Relaxed structures from a DFT study of P on N's site at the threading screw (c-type) dislocation in GaN (P63mc)

They can include metastable forms and reference structures, such as a clean host or a free molecule. Learned potentials proposed many of the starting structures, and made any amorphous part.

The defect in the dipole's cell (Ga336N335P), relaxed in r2SCAN:
672
Lattice="17.5781 -19.2567 2.5678 20.6375 19.2567 -2.5087 0 0 10.3674" pbc="T T T"
N 15.4 13.278 -1.385
N 16.973 10.526 -1.335
N 23.313 10.569 -1.307
N 24.899 13.332 -1.296
N 20.143 10.551 -1.243
N 18.557 13.307 -1.187
N 21.727 13.325 -1.162
N 23.299 16.094 -0.993
Ga 13.749 8.694 -0.911
Ga 26.52 8.737 -0.897
N 20.13 16.081 -0.948
Ga 15.354 11.436 -0.792
Ga 15.343 5.947 -0.655
Ga 24.911 6.004 -0.686
Ga 16.943 8.696 -0.68
Ga 23.325 8.735 -0.671
Ga 24.926 11.481 -0.737
Ga 20.135 8.716 -0.597
Ga 18.54 11.454 -0.616
Ga 21.732 11.472 -0.598
Ga 16.947 14.197 -0.567
Ga 18.54 5.961 -0.507
Ga 21.729 5.98 -0.513
Ga 20.134 14.211 -0.459
Ga 23.325 14.223 -0.512
N 4.251 3.24 -0.252
Ga 16.95 3.212 -0.324
Ga 20.139 3.226 -0.275
Ga 23.318 3.247 -0.343
Ga 18.536 16.953 -0.239
Ga 21.714 16.965 -0.226
Ga 12.197 0.462 0.021
Ga 15.381 0.467 -0.006
Ga 18.56 0.47 0.008
Ga 21.723 0.484 0.019
Ga 24.864 0.512 -0.009
N 32.811 3.211 -0.005
N 7.497 3.229 0.059
N 9.265 0.388 0.234
Ga 2.635 2.288 0.23
Ga 23.382 -2.267 0.394
Ga 5.83 2.286 0.353
Ga 34.459 2.261 0.377
N 28.283 -3.153 0.523
Ga 13.824 -2.283 0.481
N 9.052 5.947 0.506
N 31.243 5.99 0.457
Ga 26.583 -2.215 0.641
Ga 31.241 2.246 0.638
N 29.604 3.276 0.6
N 10.619 8.699 0.703
N 29.658 8.741 0.725
Ga 24.979 -5.018 0.798
N 8.949 -3.143 0.773
N 10.74 3.213 0.81
Ga 32.871 5.02 0.835
N 7.432 -5.921 0.914
Ga 12.244 -5.021 0.905
Ga 10.635 -2.242 0.936
Ga 9.051 2.384 0.873
Ga 7.394 5.03 0.875
N 28.061 5.986 0.916
N 12.221 5.942 0.976
N 13.792 8.692 1.045
Ga 10.652 -7.766 1.135
Ga 26.568 -7.784 1.093
N 26.482 8.743 1.059
Ga 28.154 -5.002 1.207
N 31.445 -3.218 1.159
Ga 8.985 7.775 1.155
N 15.394 11.43 1.16
N 24.898 11.502 1.219
N 5.817 -3.162 1.312
N 26.458 3.234 1.314
Ga 29.725 5.064 1.29
N 15.37 5.918 1.302
N 24.883 5.982 1.267
N 16.964 8.683 1.274
N 23.305 8.733 1.282
N 18.554 11.462 1.338
Ga 9.064 -4.981 1.358
N 13.798 3.136 1.44
Ga 10.582 5.022 1.394
N 18.549 5.932 1.448
N 21.724 5.95 1.441
N 20.136 8.707 1.356
N 21.723 11.485 1.355
N 16.979 14.219 1.387
N 23.31 14.255 1.443
Ga 7.479 -7.766 1.491
Ga 29.739 -7.796 1.457
N 34.548 -3.184 1.522
Ga 12.163 7.783 1.542
Ga 28.114 7.819 1.534
N 20.14 14.237 1.494
Ga 29.831 -2.307 1.59
N 16.968 3.165 1.633
N 23.327 3.183 1.615
Ga 31.351 -5.074 1.696
N 7.165 -0.37 1.661
P 28.343 0.231 1.716
N 20.148 3.18 1.681
Ga 13.757 10.53 1.654
Ga 26.522 10.574 1.709
N 18.552 16.992 1.715
N 21.717 17.003 1.729
Ga 5.879 -5.028 1.78
N 4.17 -0.389 1.804
Ga 28.122 2.448 1.788
Ga 26.509 5.099 1.804
Ga 15.346 7.779 1.843
Ga 24.922 7.829 1.842
Ga 15.377 13.243 1.85
Ga 7.4 -2.251 1.886
N 1.037 -0.41 1.851
N 32.955 -0.393 1.862
N 36.099 -0.417 1.918
N 15.408 0.395 1.95
Ga 13.75 5.026 1.872
Ga 16.954 10.52 1.897
Ga 23.332 10.568 1.923
Ga 24.93 13.323 1.933
N 29.88 -0.388 1.993
N 12.249 0.29 1.976
N 18.577 0.418 1.964
N 21.748 0.425 1.976
N 24.932 0.396 1.964
Ga 18.544 7.788 1.999
Ga 21.736 7.807 1.999
Ga 20.141 10.546 1.988
Ga 18.547 13.284 2.044
Ga 12.228 2.219 2.055
Ga 16.947 5.04 2.1
Ga 23.333 5.062 2.08
Ga 21.736 13.305 2.068
N 18.613 -16.023 2.248
Ga 4.254 -2.278 2.185
Ga 32.946 -2.305 2.159
N 2.623 2.352 2.186
Ga 20.142 5.051 2.163
Ga 23.326 16.059 2.235
N 15.399 -16.03 2.299
N 17.011 -2.337 2.28
N 20.197 -2.329 2.267
Ga 8.806 0.343 2.308
Ga 15.378 2.287 2.32
Ga 24.938 2.307 2.279
N 34.453 2.341 2.338
N 5.807 2.381 2.302
Ga 20.133 16.041 2.281
N 13.835 -2.361 2.433
N 23.391 -2.336 2.354
Ga 18.559 2.3 2.399
Ga 21.745 2.31 2.398
N 17.002 -13.291 2.498
N 20.212 -13.288 2.51
N 18.608 -5.074 2.488
N 21.802 -5.073 2.543
N 13.792 -13.291 2.645
N 18.607 -10.552 2.605
N 17.009 -7.815 2.629
N 20.208 -7.813 2.62
N 15.417 -5.08 2.583
N 26.586 -2.437 2.63
Ga 2.61 0.463 2.588
Ga 5.721 0.475 2.583
N 31.242 2.398 2.618
N 23.426 -13.292 2.693
N 15.403 -10.553 2.679
N 21.812 -10.554 2.687
Ga 16.997 -0.454 2.702
Ga 20.165 -0.448 2.708
Ga 23.328 -0.442 2.736
Ga 34.529 0.44 2.684
Ga 31.49 0.528 2.712
Ga 37.675 0.454 2.665
Ga 17.018 -16.974 2.798
N 13.814 -7.813 2.791
N 23.405 -7.819 2.763
N 24.989 -5.095 2.752
Ga 13.842 -0.459 2.753
Ga 26.426 -0.545 2.848
N 8.965 2.27 2.829
N 7.423 5.059 2.829
N 32.848 5.08 2.792
N 25.015 -10.558 2.922
N 12.206 -10.529 2.9
N 12.232 -5.089 2.857
N 10.679 -2.42 2.896
N 26.599 -7.812 3.048
Ga 18.607 -3.205 2.982
Ga 21.784 -3.199 3.023
Ga 4.205 3.213 2.975
Ga 15.417 -14.229 3.118
Ga 18.607 -14.223 3.057
Ga 21.793 -14.222 3.147
N 10.611 -7.766 3.092
Ga 15.44 -3.211 3.067
Ga 10.717 -0.534 3.107
N 9.031 7.765 3.114
Ga 17.014 -11.474 3.234
Ga 20.199 -11.471 3.241
Ga 17.023 -5.964 3.204
Ga 20.2 -5.959 3.188
N 28.196 -5.087 3.162
Ga 24.95 -3.227 3.212
Ga 32.876 3.201 3.208
Ga 15.429 -8.722 3.339
Ga 18.61 -8.717 3.258
Ga 21.789 -8.718 3.329
Ga 23.372 -5.968 3.324
N 9.011 -4.988 3.319
Ga 7.379 3.179 3.272
N 29.636 5.043 3.254
Ga 13.827 -11.47 3.38
Ga 23.383 -11.472 3.406
N 29.786 -7.808 3.414
N 7.433 -7.748 3.449
Ga 13.853 -5.973 3.381
Ga 12.301 -3.239 3.363
N 10.627 4.97 3.356
Ga 24.97 -8.721 3.547
N 29.903 -2.53 3.53
N 12.204 7.75 3.501
N 28.067 7.806 3.49
Ga 12.241 -8.699 3.564
Ga 26.548 -5.969 3.622
N 31.421 -5.109 3.645
N 13.791 10.525 3.61
Ga 10.657 -11.451 3.67
Ga 10.656 -5.93 3.722
N 5.846 -4.977 3.739
Ga 28.161 -3.263 3.734
Ga 8.979 5.923 3.731
Ga 31.292 5.952 3.686
N 26.488 10.572 3.665
N 7.431 -2.169 3.845
N 27.928 2.327 3.798
N 13.795 4.985 3.829
N 26.445 5.073 3.757
N 15.377 7.762 3.799
N 24.889 7.819 3.795
N 16.968 10.532 3.85
N 15.383 13.294 3.802
Ga 9.064 -8.687 3.893
Ga 28.149 -8.721 3.879
Ga 29.624 3.22 3.87
Ga 10.572 8.696 3.93
N 20.14 10.553 3.941
N 23.311 10.57 3.877
N 24.897 13.333 3.889
Ga 29.747 -5.979 4.047
Ga 9.081 -3.163 3.978
N 12.241 2.176 4.001
Ga 10.565 3.137 4.003
N 23.3 5.043 4.033
N 18.553 7.778 3.951
N 21.723 7.798 3.952
Ga 29.703 8.725 3.952
N 18.549 13.312 3.998
N 21.723 13.327 4.022
Ga 7.479 -5.926 4.142
N 32.987 -2.278 4.107
N 4.258 -2.23 4.141
N 16.965 5.011 4.054
N 20.137 5.027 4.116
Ga 28.102 5.98 4.142
Ga 29.796 -0.714 4.162
N 24.864 2.281 4.229
Ga 12.153 5.93 4.203
N 20.12 16.084 4.237
N 23.295 16.095 4.191
N 15.381 2.246 4.273
Ga 13.749 8.695 4.273
Ga 26.52 8.736 4.288
Ga 31.398 -3.33 4.411
N 18.554 2.264 4.353
N 21.72 2.274 4.351
Ga 15.348 11.446 4.391
Ga 24.925 11.481 4.447
Ga 5.899 -3.173 4.537
N 2.651 0.503 4.54
N 5.852 0.537 4.515
Ga 15.343 5.948 4.529
Ga 24.909 6.005 4.501
Ga 16.941 8.7 4.504
Ga 23.324 8.737 4.513
N 34.515 0.48 4.639
N 37.684 0.492 4.619
Ga 26.477 3.288 4.565
Ga 20.134 8.718 4.586
Ga 18.537 11.458 4.568
Ga 21.73 11.474 4.586
Ga 16.938 14.205 4.616
Ga 34.531 -3.237 4.749
N 13.775 -0.509 4.709
N 16.972 -0.492 4.657
N 20.149 -0.486 4.662
N 23.301 -0.485 4.688
N 31.353 0.411 4.656
Ga 13.741 3.199 4.663
Ga 18.539 5.963 4.677
Ga 21.728 5.981 4.67
Ga 20.129 14.213 4.725
Ga 23.323 14.224 4.672
N 17.012 -16.917 4.755
N 26.382 -0.504 4.775
Ga 28.004 0.524 4.831
Ga 23.316 3.245 4.837
N 18.595 -3.23 4.937
Ga 7.509 -0.402 4.9
N 4.252 3.241 4.932
Ga 16.95 3.212 4.86
Ga 20.138 3.225 4.909
Ga 18.522 16.955 4.945
N 18.605 -14.175 5.011
N 15.39 -3.233 5.023
N 21.796 -3.228 4.981
Ga 4.263 -0.448 5.038
Ga 21.708 16.965 4.958
N 15.406 -14.18 5.074
N 21.802 -14.167 5.101
N 20.207 -5.969 5.142
Ga 1.065 -0.461 5.081
Ga 32.928 -0.515 5.096
Ga 36.102 -0.477 5.149
N 10.466 -0.405 5.087
N 17.005 -11.443 5.187
N 20.207 -11.44 5.194
N 18.607 -8.706 5.211
N 17.003 -5.969 5.158
N 24.995 -3.24 5.171
Ga 12.197 0.462 5.205
Ga 15.381 0.467 5.178
Ga 18.561 0.47 5.193
Ga 21.727 0.482 5.204
Ga 24.858 0.52 5.189
N 7.497 3.23 5.243
N 32.819 3.213 5.171
N 13.804 -11.443 5.335
N 15.403 -8.706 5.293
N 21.811 -8.71 5.283
N 13.795 -5.962 5.337
N 23.41 -5.975 5.281
N 12.166 -3.205 5.326
N 23.41 -11.451 5.361
N 9.265 0.389 5.418
Ga 2.636 2.289 5.414
Ga 15.423 -16.058 5.526
Ga 18.606 -16.049 5.476
N 12.199 -8.698 5.52
N 25.014 -8.722 5.504
Ga 17.004 -2.285 5.51
Ga 20.187 -2.281 5.496
Ga 5.83 2.287 5.537
N 10.609 -11.456 5.626
N 26.614 -5.964 5.583
Ga 23.37 -2.268 5.582
Ga 34.466 2.262 5.559
N 31.236 5.972 5.643
Ga 17.012 -13.303 5.728
Ga 20.194 -13.297 5.739
N 10.591 -5.932 5.681
Ga 18.607 -5.038 5.718
N 28.237 -3.187 5.69
Ga 13.824 -2.283 5.665
N 9.053 5.949 5.69
Ga 18.606 -10.547 5.836
N 9.021 -8.693 5.85
N 28.197 -8.731 5.837
Ga 15.425 -5.038 5.814
Ga 21.791 -5.034 5.772
Ga 26.546 -2.27 5.818
Ga 31.269 2.24 5.819
N 29.604 3.216 5.813
Ga 13.832 -13.302 5.871
Ga 23.377 -13.304 5.92
Ga 15.423 -10.548 5.909
Ga 21.791 -10.547 5.917
Ga 17.017 -7.793 5.86
Ga 20.201 -7.791 5.851
N 10.62 8.702 5.887
N 29.657 8.735 5.908
Ga 13.833 -7.79 6.022
Ga 23.385 -7.795 5.994
N 29.789 -5.959 6.006
Ga 24.968 -5.032 5.989
N 8.948 -3.143 5.957
N 10.74 3.213 5.994
Ga 32.873 5.017 6.021
Ga 12.24 -10.541 6.129
N 7.431 -5.921 6.098
Ga 12.243 -5.021 6.089
Ga 10.634 -2.242 6.12
Ga 9.051 2.385 6.058
Ga 7.394 5.031 6.059
N 28.063 5.97 6.096
Ga 24.978 -10.557 6.151
N 12.221 5.943 6.16
N 13.792 8.695 6.228
N 26.484 8.737 6.243
Ga 10.651 -7.767 6.319
Ga 26.565 -7.79 6.277
N 31.384 -3.178 6.343
Ga 8.985 7.777 6.339
N 15.392 11.436 6.343
Ga 28.145 -5.01 6.393
N 24.899 11.5 6.402
Ga 9.064 -4.982 6.543
N 5.816 -3.161 6.496
N 26.479 3.189 6.515
Ga 29.717 5.033 6.474
N 15.37 5.919 6.486
N 24.895 5.966 6.455
N 16.964 8.684 6.457
N 20.136 8.708 6.54
N 23.309 8.728 6.467
N 18.554 11.463 6.521
N 21.724 11.483 6.539
Ga 29.738 -7.796 6.64
N 13.799 3.137 6.624
Ga 10.582 5.023 6.578
N 18.549 5.933 6.631
N 21.725 5.951 6.625
N 16.98 14.223 6.57
N 23.311 14.255 6.627
Ga 7.478 -7.766 6.675
N 34.524 -3.174 6.706
Ga 29.729 -2.228 6.718
Ga 12.163 7.784 6.726
Ga 28.115 7.808 6.716
N 20.14 14.237 6.678
N 7.164 -0.37 6.845
N 28.268 0.361 6.84
N 16.969 3.165 6.817
N 23.324 3.188 6.795
Ga 13.757 10.532 6.838
Ga 31.329 -5.046 6.879
N 20.148 3.18 6.864
Ga 26.523 10.57 6.892
N 18.553 16.994 6.897
N 21.718 17.003 6.912
Ga 5.878 -5.028 6.964
N 1.029 -0.409 7.036
N 4.167 -0.389 6.988
Ga 28.131 2.302 6.959
Ga 26.525 5.068 6.987
Ga 15.346 7.78 7.027
Ga 24.927 7.819 7.024
Ga 15.376 13.25 7.03
Ga 7.399 -2.251 7.07
N 32.895 -0.384 7.059
N 36.077 -0.413 7.105
N 29.567 -0.281 7.138
N 15.41 0.395 7.133
N 18.582 0.418 7.148
N 24.95 0.424 7.139
Ga 13.75 5.026 7.055
Ga 16.953 10.522 7.079
Ga 23.333 10.565 7.107
Ga 24.931 13.321 7.116
N 12.25 0.29 7.16
N 21.764 0.426 7.16
Ga 12.228 2.219 7.239
Ga 18.544 7.789 7.182
Ga 21.737 7.807 7.183
Ga 20.141 10.547 7.172
Ga 18.547 13.285 7.227
Ga 32.908 -2.301 7.344
Ga 16.948 5.041 7.283
Ga 20.142 5.052 7.347
Ga 23.333 5.064 7.263
Ga 21.736 13.304 7.251
N 18.615 -16.022 7.432
Ga 4.252 -2.278 7.369
N 2.622 2.352 7.37
Ga 23.326 16.059 7.418
N 15.404 -16.029 7.483
N 17.014 -2.337 7.464
N 20.204 -2.328 7.452
N 23.408 -2.322 7.541
Ga 8.806 0.343 7.492
Ga 15.378 2.287 7.503
Ga 24.933 2.322 7.464
N 34.448 2.343 7.519
N 5.807 2.381 7.486
Ga 20.133 16.042 7.464
N 13.836 -2.361 7.617
Ga 18.56 2.3 7.583
Ga 21.746 2.311 7.581
N 17.003 -13.29 7.682
N 20.213 -13.285 7.694
N 18.611 -5.073 7.672
N 21.809 -5.065 7.727
N 13.792 -13.292 7.828
N 18.608 -10.55 7.789
N 17.01 -7.814 7.813
N 20.211 -7.809 7.804
N 15.418 -5.08 7.767
N 26.644 -2.366 7.788
Ga 2.606 0.463 7.771
Ga 5.72 0.475 7.767
Ga 37.663 0.453 7.849
N 31.241 2.423 7.809
N 23.427 -13.29 7.877
N 15.403 -10.553 7.863
N 21.815 -10.549 7.871
N 23.412 -7.805 7.949
N 25.005 -5.056 7.943
Ga 13.844 -0.46 7.937
Ga 17.001 -0.454 7.886
Ga 26.549 -0.451 7.889
Ga 20.175 -0.446 7.891
Ga 23.358 -0.431 7.925
Ga 34.495 0.443 7.872
Ga 31.383 0.544 7.86
Ga 17.021 -16.974 7.982
N 13.813 -7.815 7.975
N 12.232 -5.09 8.041
N 8.965 2.27 8.013
N 7.423 5.06 8.012
N 32.85 5.081 7.978
N 25.017 -10.552 8.107
N 12.202 -10.534 8.085
N 10.679 -2.421 8.08
Ga 18.608 -14.222 8.241
N 26.602 -7.799 8.233
Ga 18.612 -3.203 8.165
Ga 21.799 -3.192 8.208
Ga 4.204 3.213 8.159
Ga 15.419 -14.228 8.302
Ga 21.794 -14.22 8.331
N 10.61 -7.769 8.276
Ga 15.442 -3.211 8.251
Ga 10.717 -0.535 8.29
N 9.031 7.766 8.297
Ga 17.015 -11.473 8.418
Ga 20.201 -11.468 8.425
Ga 18.612 -8.715 8.441
Ga 17.025 -5.963 8.388
Ga 20.205 -5.954 8.371
N 28.203 -5.062 8.354
Ga 24.997 -3.17 8.394
Ga 32.88 3.201 8.402
N 29.638 5.06 8.43
Ga 15.429 -8.721 8.522
Ga 21.795 -8.711 8.513
Ga 23.386 -5.947 8.507
N 9.011 -4.989 8.503
Ga 12.302 -3.24 8.546
Ga 7.378 3.179 8.456
N 10.627 4.97 8.54
Ga 13.827 -11.471 8.563
Ga 23.384 -11.469 8.59
N 7.434 -7.751 8.632
N 29.786 -7.802 8.597
Ga 13.853 -5.974 8.565
Ga 12.24 -8.702 8.747
Ga 24.974 -8.713 8.731
N 29.931 -2.482 8.668
N 12.204 7.751 8.684
N 28.068 7.809 8.672
Ga 26.556 -5.953 8.807
N 31.419 -5.092 8.828
N 13.792 10.524 8.794
N 26.489 10.572 8.848
Ga 10.653 -11.461 8.852
Ga 10.656 -5.932 8.906
N 5.846 -4.978 8.922
Ga 28.195 -3.231 8.916
N 27.952 2.32 8.912
N 26.455 5.071 8.94
Ga 8.979 5.924 8.914
Ga 31.295 5.959 8.867
N 7.431 -2.17 9.028
Ga 29.646 3.239 9.025
N 13.795 4.985 9.012
N 15.377 7.761 8.983
N 24.892 7.817 8.977
Ga 9.064 -8.691 9.077
Ga 28.15 -8.716 9.063
N 18.555 7.776 9.135
N 21.725 7.797 9.135
Ga 10.572 8.697 9.114
Ga 29.704 8.728 9.135
Ga 29.751 -5.973 9.232
Ga 9.081 -3.164 9.161
Ga 29.71 -0.683 9.239
N 12.241 2.176 9.184
Ga 10.565 3.137 9.186
N 16.965 5.011 9.237
N 23.302 5.043 9.216
Ga 7.479 -5.927 9.325
N 32.992 -2.269 9.29
N 4.258 -2.231 9.325
N 20.138 5.027 9.299
Ga 28.107 5.986 9.327
N 24.867 2.289 9.415
Ga 12.153 5.93 9.387
N 15.381 2.246 9.457
N 18.555 2.264 9.537
N 21.722 2.276 9.535
Ga 31.399 -3.308 9.585
Ga 5.899 -3.174 9.721
N 2.649 0.503 9.723
N 5.852 0.536 9.699
Ga 26.487 3.287 9.725
N 16.972 -0.492 9.84
N 20.147 -0.485 9.844
N 26.347 -0.485 9.829
N 31.301 0.404 9.814
N 34.501 0.484 9.821
N 37.679 0.492 9.801
Ga 13.741 3.199 9.847
N 17.009 -16.917 9.938
Ga 34.531 -3.232 9.932
N 13.774 -0.509 9.893
N 23.294 -0.48 9.876
Ga 27.954 0.585 9.874
N 18.597 -3.229 10.12
Ga 7.509 -0.402 10.084
N 18.605 -14.175 10.195
N 15.392 -3.233 10.207
N 21.804 -3.226 10.164
Ga 4.261 -0.448 10.221
N 15.406 -14.181 10.258
N 21.802 -14.166 10.285
N 17.004 -5.969 10.342
N 20.211 -5.967 10.325
Ga 1.062 -0.46 10.264
Ga 32.895 -0.501 10.261
Ga 36.093 -0.474 10.328
N 10.466 -0.405 10.27
N 17.006 -11.443 10.371
N 20.208 -11.439 10.377
N 18.609 -8.705 10.394
N 25.03 -3.211 10.355
N 13.805 -11.441 10.518
N 23.411 -11.449 10.544
N 15.405 -8.705 10.476
N 21.814 -8.707 10.466
N 13.796 -5.961 10.521
N 23.419 -5.965 10.463
N 12.167 -3.205 10.509
Ga 15.419 -16.06 10.709
Ga 18.604 -16.05 10.66
N 12.201 -8.696 10.703
N 25.017 -8.717 10.688
Ga 17.005 -2.285 10.693
Ga 20.192 -2.281 10.678
N 10.611 -11.451 10.808
N 26.625 -5.954 10.766
Ga 17.012 -13.303 10.911
Ga 20.195 -13.297 10.923
N 10.592 -5.931 10.865
Ga 18.609 -5.037 10.901
Ga 18.607 -10.546 11.019
N 9.021 -8.692 11.033
N 28.198 -8.729 11.02
Ga 17.018 -7.793 11.044
Ga 20.202 -7.79 11.034
Ga 15.426 -5.038 10.997
Ga 21.795 -5.032 10.955
Ga 13.834 -13.3 11.055
Ga 23.378 -13.303 11.103
Ga 15.424 -10.547 11.093
Ga 21.792 -10.545 11.1
Ga 13.834 -7.789 11.205
Ga 23.388 -7.789 11.176
N 29.797 -5.958 11.189
Ga 24.979 -10.555 11.334
Ga 12.242 -10.539 11.312
